Relaxed surfaces of La2NiTiO6 (P21/c)

Miller indices refer to the conventional cell with roughly a = 5.5 Å, b = 5.6 Å, c = 9.6 Å, beta = 125.3°. A slab's termination, or an adsorbate's site, needn't be the most stable one. Unless it was free, the lattice is the bulk crystal's, which may come from another functional.

A (010) slab (16 La, 8 Ni, 48 O and 8 Ti atoms), relaxed in r2SCAN:
80
Lattice="9.6021 0 0 3.1966 9.0492 0 0 0 26.4475" pbc="T T F"
O 4.092 0.835 8.099
O 7.58 3.063 8.086
O 10.492 5.36 8.099
O 4.378 7.588 8.086
La 6.378 1.294 8.86
O 1.433 1.478 8.881
La 3.175 5.819 8.86
O 7.833 6.002 8.881
Ti 3.202 2.071 9.143
O 4.905 3.167 9.137
La 9.566 3.378 9.15
Ni 6.54 4.442 9.083
Ti 9.601 6.596 9.143
O 11.304 7.692 9.137
La 6.364 7.903 9.15
Ni 3.337 8.967 9.083
O 2.502 3.721 10.058
O 8.901 8.245 10.058
O 8.451 1.196 10.232
O 5.248 5.72 10.232
O 3.553 1.2 10.706
O 9.952 5.724 10.706
O 7.303 3.753 10.767
O 4.1 8.278 10.767
La 4.744 3.496 11.581
La 11.143 8.02 11.581
O 9.775 3.061 11.745
O 6.572 7.585 11.745
O 6.196 1.493 11.833
Ti 8.018 2.291 11.816
Ni 11.189 4.512 11.783
O 2.993 6.018 11.833
Ti 4.815 6.816 11.816
Ni 7.986 9.036 11.783
La 1.556 1.124 12.122
La 7.955 5.649 12.122
O 8.649 0.837 12.971
O 2.773 3.357 13.008
O 5.446 5.362 12.971
O 9.172 7.881 13.008
O 7.574 3.357 13.44
O 4.371 7.881 13.44
O 3.847 0.837 13.476
O 10.247 5.362 13.476
La 6.357 1.124 14.326
La 3.154 5.649 14.326
O 1.395 1.493 14.614
Ti 3.217 2.291 14.631
O 7.794 6.018 14.614
Ti 9.616 6.816 14.631
O 4.974 3.061 14.702
Ni 6.388 4.512 14.664
O 11.373 7.585 14.702
Ni 12.787 9.036 14.664
La 9.545 3.496 14.867
La 6.342 8.02 14.867
O 8.354 1.2 15.741
O 2.502 3.753 15.68
O 5.151 5.725 15.741
O 8.901 8.278 15.68
O 3.65 1.196 16.216
O 10.049 5.72 16.216
O 7.303 3.721 16.39
O 4.1 8.245 16.39
Ti 8.003 2.071 17.305
O 9.706 3.167 17.31
La 4.765 3.378 17.298
Ti 4.8 6.596 17.305
O 6.503 7.692 17.31
La 11.165 7.903 17.298
Ni 1.739 4.442 17.365
Ni 8.138 8.967 17.365
La 1.577 1.295 17.588
O 6.235 1.478 17.567
La 7.976 5.819 17.588
O 3.032 6.002 17.567
O 8.893 0.835 18.349
O 5.691 5.36 18.349
O 2.779 3.063 18.361
O 9.179 7.588 18.361

A (010) slab with H added as an adsorbate (1 H, 16 La, 8 Ni, 48 O and 8 Ti atoms, net moment 1 μB), relaxed in r2SCAN with the first 56 atoms held:
81
Lattice="3.1966 9.0492 0 -9.6021 0 0 0 0 26.4475" pbc="T T F"
O -5.51 0.835 6.849
O -2.022 3.063 6.836
O 0.89 5.36 6.849
O -5.224 7.588 6.836
La -3.225 1.294 7.61
O -8.169 1.478 7.631
La -6.427 5.819 7.61
O -1.769 6.002 7.631
Ni -3.062 4.442 7.833
Ni -6.265 8.967 7.833
Ti -6.4 2.071 7.893
O -4.698 3.167 7.887
La -0.036 3.378 7.9
Ti -0.001 6.596 7.893
O 1.702 7.692 7.887
La -3.238 7.903 7.9
O -7.1 3.721 8.808
O -0.701 8.245 8.808
O -1.151 1.196 8.982
O -4.354 5.72 8.982
O -6.049 1.2 9.456
O -2.299 3.753 9.517
O 0.35 5.724 9.456
O -5.502 8.278 9.517
La -4.858 3.496 10.331
La 1.541 8.02 10.331
O 0.173 3.061 10.495
Ni 1.587 4.512 10.533
O -3.03 7.585 10.495
Ni -1.616 9.036 10.533
O -3.406 1.493 10.583
Ti -1.584 2.291 10.566
O -6.609 6.018 10.583
Ti -4.787 6.816 10.566
La -8.046 1.124 10.872
La -1.647 5.649 10.872
O -0.954 0.837 11.721
O -4.156 5.362 11.721
O -6.829 3.357 11.758
O -0.43 7.881 11.758
O -5.755 0.837 12.226
O -2.028 3.357 12.19
O 0.645 5.362 12.226
O -5.231 7.881 12.19
La -3.245 1.124 13.076
La -6.448 5.649 13.076
O -8.207 1.493 13.364
Ti -6.385 2.291 13.381
Ni -3.214 4.512 13.414
O -1.808 6.018 13.364
Ti 0.014 6.816 13.381
Ni 3.185 9.036 13.414
O -4.628 3.061 13.452
O 1.771 7.585 13.452
La -0.057 3.496 13.617
La -3.26 8.02 13.617
O -7.03 3.771 14.413
O -0.695 8.286 14.423
O -1.207 1.244 14.504
O -4.531 5.695 14.593
O 0.487 5.686 14.95
O -5.997 1.167 14.982
O -2.367 3.704 15.079
O -5.491 8.187 15.16
La -4.87 3.375 16.005
Ni -8.052 4.303 16.024
Ti -1.662 2.091 16.082
O -3.013 7.631 16.096
La 1.57 7.921 16.086
Ni -1.449 8.934 16.124
Ti -4.59 6.666 16.16
La -8.112 1.372 16.319
O -3.427 1.469 16.335
O -0.178 3.3 16.336
La -1.472 5.625 16.438
O -0.755 0.817 17.09
O -6.893 3.1 17.086
O -3.851 5.291 17.132
O -6.319 6.512 17.137
O -0.409 7.536 17.1
H -6.356 5.822 17.808

A (010) slab with H added as an adsorbate (1 H, 16 La, 8 Ni, 48 O and 8 Ti atoms, net moment 1 μB), relaxed in r2SCAN with the first 56 atoms held:
81
Lattice="3.1966 9.0492 0 -9.6021 0 0 0 0 26.4475" pbc="T T F"
O -5.51 0.835 6.849
O -2.022 3.063 6.836
O 0.89 5.36 6.849
O -5.224 7.588 6.836
La -3.225 1.294 7.61
O -8.169 1.478 7.631
La -6.427 5.819 7.61
O -1.769 6.002 7.631
Ni -3.062 4.442 7.833
Ni -6.265 8.967 7.833
Ti -6.4 2.071 7.893
O -4.698 3.167 7.887
La -0.036 3.378 7.9
Ti -0.001 6.596 7.893
O 1.702 7.692 7.887
La -3.238 7.903 7.9
O -7.1 3.721 8.808
O -0.701 8.245 8.808
O -1.151 1.196 8.982
O -4.354 5.72 8.982
O -6.049 1.2 9.456
O -2.299 3.753 9.517
O 0.35 5.724 9.456
O -5.502 8.278 9.517
La -4.858 3.496 10.331
La 1.541 8.02 10.331
O 0.173 3.061 10.495
Ni 1.587 4.512 10.533
O -3.03 7.585 10.495
Ni -1.616 9.036 10.533
O -3.406 1.493 10.583
Ti -1.584 2.291 10.566
O -6.609 6.018 10.583
Ti -4.787 6.816 10.566
La -8.046 1.124 10.872
La -1.647 5.649 10.872
O -0.954 0.837 11.721
O -4.156 5.362 11.721
O -6.829 3.357 11.758
O -0.43 7.881 11.758
O -5.755 0.837 12.226
O -2.028 3.357 12.19
O 0.645 5.362 12.226
O -5.231 7.881 12.19
La -3.245 1.124 13.076
La -6.448 5.649 13.076
O -8.207 1.493 13.364
Ti -6.385 2.291 13.381
Ni -3.214 4.512 13.414
O -1.808 6.018 13.364
Ti 0.014 6.816 13.381
Ni 3.185 9.036 13.414
O -4.628 3.061 13.452
O 1.771 7.585 13.452
La -0.057 3.496 13.617
La -3.26 8.02 13.617
O -7.109 3.776 14.42
O -1.266 1.196 14.499
O -4.442 5.75 14.493
O -0.642 8.23 14.46
O -5.978 1.216 14.948
O 0.43 5.731 15.01
O -2.287 3.752 15.143
O -5.563 8.248 15.148
La 1.605 7.953 15.945
Ti -1.579 2.077 16.08
O 0.109 3.145 16.066
La -4.848 3.342 16.076
Ni -7.887 4.452 16.11
Ti -4.83 6.605 16.06
O -3.164 7.718 16.071
Ni -4.821 0.085 16.2
La -1.717 5.833 16.186
O -3.342 1.506 16.348
O -6.604 6.039 16.327
La -7.966 1.269 16.4
O -0.708 0.805 17.104
O -6.849 3.108 17.117
O -3.912 5.36 17.085
O -0.455 7.641 17.351
H -0.486 7.986 18.248

A (010) slab (16 La, 8 Ni, 48 O and 8 Ti atoms), relaxed in HSE06+D4 with the first 56 atoms held:
80
Lattice="3.1966 9.0492 0 -9.6021 0 0 0 0 26.4475" pbc="T T F"
O -5.51 0.835 6.849
O -2.022 3.063 6.836
O 0.89 5.36 6.849
O -5.224 7.588 6.836
La -3.225 1.294 7.61
O -8.169 1.478 7.631
La -6.427 5.819 7.61
O -1.769 6.002 7.631
Ni -3.062 4.442 7.833
Ni -6.265 8.967 7.833
Ti -6.4 2.071 7.893
O -4.698 3.167 7.887
La -0.036 3.378 7.9
Ti -0.001 6.596 7.893
O 1.702 7.692 7.887
La -3.238 7.903 7.9
O -7.1 3.721 8.808
O -0.701 8.245 8.808
O -1.151 1.196 8.982
O -4.354 5.72 8.982
O -6.049 1.2 9.456
O -2.299 3.753 9.517
O 0.35 5.724 9.456
O -5.502 8.278 9.517
La -4.858 3.496 10.331
La 1.541 8.02 10.331
O 0.173 3.061 10.495
Ni 1.587 4.512 10.533
O -3.03 7.585 10.495
Ni -1.616 9.036 10.533
O -3.406 1.493 10.583
Ti -1.584 2.291 10.566
O -6.609 6.018 10.583
Ti -4.787 6.816 10.566
La -8.046 1.124 10.872
La -1.647 5.649 10.872
O -0.954 0.837 11.721
O -4.156 5.362 11.721
O -6.829 3.357 11.758
O -0.43 7.881 11.758
O -5.755 0.837 12.226
O -2.028 3.357 12.19
O 0.645 5.362 12.226
O -5.231 7.881 12.19
La -3.245 1.124 13.076
La -6.448 5.649 13.076
O -8.207 1.493 13.364
Ti -6.385 2.291 13.381
Ni -3.214 4.512 13.414
O -1.808 6.018 13.364
Ti 0.014 6.816 13.381
Ni 3.185 9.036 13.414
O -4.628 3.061 13.452
O 1.771 7.585 13.452
La -0.057 3.496 13.617
La -3.26 8.02 13.617
O -7.091 3.754 14.403
O -0.692 8.278 14.403
O -1.27 1.212 14.473
O -4.472 5.737 14.473
O -5.962 1.201 14.944
O 0.437 5.725 14.944
O -2.289 3.727 15.148
O -5.491 8.252 15.148
Ti -1.606 2.072 16.029
O 0.109 3.152 16.02
La -4.831 3.375 16.013
Ti -4.809 6.596 16.029
O -3.094 7.676 16.02
La 1.569 7.9 16.013
Ni -7.849 4.44 16.099
Ni -1.45 8.964 16.099
La -8.035 1.307 16.287
O -3.373 1.504 16.289
La -1.635 5.831 16.287
O -6.576 6.028 16.289
O -0.727 0.847 17.055
O -6.806 3.044 17.074
O -3.93 5.372 17.055
O -0.406 7.569 17.074

A (010) slab with H added as an adsorbate (1 H, 16 La, 8 Ni, 48 O and 8 Ti atoms, net moment 1 μB), relaxed in HSE06+D4 with the first 56 atoms held:
81
Lattice="3.1966 9.0492 0 -9.6021 0 0 0 0 26.4475" pbc="T T F"
O -5.51 0.835 6.849
O -2.022 3.063 6.836
O 0.89 5.36 6.849
O -5.224 7.588 6.836
La -3.225 1.294 7.61
O -8.169 1.478 7.631
La -6.427 5.819 7.61
O -1.769 6.002 7.631
Ni -3.062 4.442 7.833
Ni -6.265 8.967 7.833
Ti -6.4 2.071 7.893
O -4.698 3.167 7.887
La -0.036 3.378 7.9
Ti -0.001 6.596 7.893
O 1.702 7.692 7.887
La -3.238 7.903 7.9
O -7.1 3.721 8.808
O -0.701 8.245 8.808
O -1.151 1.196 8.982
O -4.354 5.72 8.982
O -6.049 1.2 9.456
O -2.299 3.753 9.517
O 0.35 5.724 9.456
O -5.502 8.278 9.517
La -4.858 3.496 10.331
La 1.541 8.02 10.331
O 0.173 3.061 10.495
Ni 1.587 4.512 10.533
O -3.03 7.585 10.495
Ni -1.616 9.036 10.533
O -3.406 1.493 10.583
Ti -1.584 2.291 10.566
O -6.609 6.018 10.583
Ti -4.787 6.816 10.566
La -8.046 1.124 10.872
La -1.647 5.649 10.872
O -0.954 0.837 11.721
O -4.156 5.362 11.721
O -6.829 3.357 11.758
O -0.43 7.881 11.758
O -5.755 0.837 12.226
O -2.028 3.357 12.19
O 0.645 5.362 12.226
O -5.231 7.881 12.19
La -3.245 1.124 13.076
La -6.448 5.649 13.076
O -8.207 1.493 13.364
Ti -6.385 2.291 13.381
Ni -3.214 4.512 13.414
O -1.808 6.018 13.364
Ti 0.014 6.816 13.381
Ni 3.185 9.036 13.414
O -4.628 3.061 13.452
O 1.771 7.585 13.452
La -0.057 3.496 13.617
La -3.26 8.02 13.617
O -7.104 3.773 14.39
O -0.622 8.223 14.429
O -1.294 1.201 14.492
O -4.465 5.76 14.469
O -5.994 1.228 14.927
O 0.42 5.731 14.986
O -2.264 3.759 15.14
O -5.559 8.251 15.153
La 1.615 7.952 15.915
O 0.118 3.123 16.028
La -4.839 3.337 16.046
Ti -4.833 6.598 16.031
O -3.168 7.681 16.022
Ti -1.58 2.078 16.061
Ni -7.87 4.448 16.093
La -1.722 5.842 16.143
Ni -4.825 0.09 16.217
La -7.98 1.285 16.344
O -6.607 6.056 16.294
O -3.331 1.563 16.369
O -3.929 5.362 17.039
O -0.714 0.813 17.065
O -6.827 3.085 17.083
O -0.419 7.595 17.328
H -0.446 7.914 18.23
